Relaxed point defects in Nb2C (P-31m)

Each is one defect in a periodic cell, named by the atoms that it adds and removes. Nearby atoms may have rearranged, and its site needn't be the most stable one. Unless it was free, the lattice is the bulk crystal's, which may come from another functional.

V in place of one Nb atom (C18Nb35V), relaxed in r2SCAN:
54
Lattice="0 9.4071 0 8.1468 -4.7036 0 0 0 -9.8971" pbc="T T T"
C 5.426 0 -9.894
C 2.715 4.704 -9.896
C 0.08 0 -9.836
Nb 7.238 -3.127 -8.656
Nb 4.494 -1.582 -8.67
Nb 7.263 0 -8.663
Nb 4.494 1.582 -8.67
Nb 1.796 3.098 -8.677
Nb 7.238 3.127 -8.656
Nb 4.547 4.704 -8.669
Nb 1.796 6.309 -8.677
V 1.846 0 -8.617
C 2.674 -1.523 -7.469
C 2.674 1.523 -7.469
C 8.144 -1.568 -7.426
C 8.144 1.568 -7.426
C 5.42 3.131 -7.431
C 5.42 6.276 -7.431
Nb 6.339 -1.588 -6.185
Nb 3.585 0 -6.203
Nb 0.907 1.579 -6.191
Nb 6.339 1.588 -6.185
Nb 3.609 3.105 -6.199
Nb 0.878 4.704 -6.184
Nb 6.296 4.704 -6.176
Nb 3.609 6.302 -6.199
Nb 0.907 7.828 -6.191
C 5.425 0 -4.953
C 2.719 4.704 -4.957
C 8.142 4.704 -4.948
Nb 7.238 -3.115 -3.71
Nb 4.52 -1.589 -3.714
Nb 1.837 0 -3.712
Nb 7.268 0 -3.714
Nb 4.52 1.589 -3.714
Nb 1.801 3.113 -3.715
Nb 7.238 3.115 -3.71
Nb 4.554 4.704 -3.721
Nb 1.801 6.294 -3.715
C 5.443 -3.142 -2.471
C 2.723 -1.569 -2.472
C 2.723 1.569 -2.472
C 0.008 3.132 -2.466
C 5.443 3.142 -2.471
C 0.008 6.275 -2.466
Nb 6.354 -1.59 -1.227
Nb 3.589 0 -1.222
Nb 0.936 1.581 -1.208
Nb 6.354 1.59 -1.227
Nb 3.643 3.121 -1.239
Nb 0.882 4.704 -1.232
Nb 6.337 4.704 -1.22
Nb 3.643 6.286 -1.239
Nb 0.936 7.826 -1.208

V in place of one C atom (C17Nb36V), relaxed in r2SCAN:
54
Lattice="0 9.4071 0 8.1468 -4.7036 0 0 0 -9.8971" pbc="T T T"
C 2.72 4.706 -9.887
Nb 7.042 -2.786 -8.748
Nb 4.525 -1.576 -8.69
V 0.009 0.004 -8.731
Nb 2.219 0.001 -8.748
Nb 7.257 0.003 -8.691
Nb 4.526 1.581 -8.691
Nb 7.044 2.791 -8.749
Nb 1.811 3.131 -8.662
Nb 4.538 4.706 -8.662
Nb 1.811 6.281 -8.662
C 2.753 1.6 -7.405
C 5.393 3.125 -7.404
C 0.013 3.181 -7.406
C 0.013 6.231 -7.406
C 5.393 6.287 -7.403
C 2.753 7.811 -7.403
Nb 0.902 1.556 -6.284
Nb 6.357 4.706 -6.283
Nb 0.902 7.856 -6.283
Nb 3.636 3.12 -6.179
Nb 0.888 4.706 -6.18
Nb 3.636 6.292 -6.179
Nb 6.35 -1.582 -6.136
Nb 3.606 0.002 -6.136
Nb 6.351 1.587 -6.136
C 0.005 0.003 -4.98
C 5.436 0.003 -4.939
C 2.719 4.706 -4.936
Nb 7.24 -3.121 -3.758
Nb 1.829 0.003 -3.758
Nb 7.239 3.126 -3.758
Nb 4.516 -1.59 -3.726
Nb 7.275 0.003 -3.727
Nb 4.516 1.595 -3.727
Nb 1.802 3.117 -3.719
Nb 4.556 4.706 -3.72
Nb 1.802 6.296 -3.72
C 2.705 1.574 -2.496
C 0.015 3.126 -2.496
C 5.441 3.154 -2.496
C 0.015 6.286 -2.496
C 5.441 6.259 -2.496
C 2.705 7.839 -2.496
Nb 6.334 -1.554 -1.333
Nb 3.64 0.003 -1.334
Nb 6.335 1.559 -1.333
Nb 0.924 1.595 -1.239
Nb 3.635 3.122 -1.239
Nb 0.891 4.706 -1.24
Nb 6.314 4.706 -1.239
Nb 3.635 6.291 -1.239
Nb 0.924 7.818 -1.239
C 5.436 0.003 -0.059
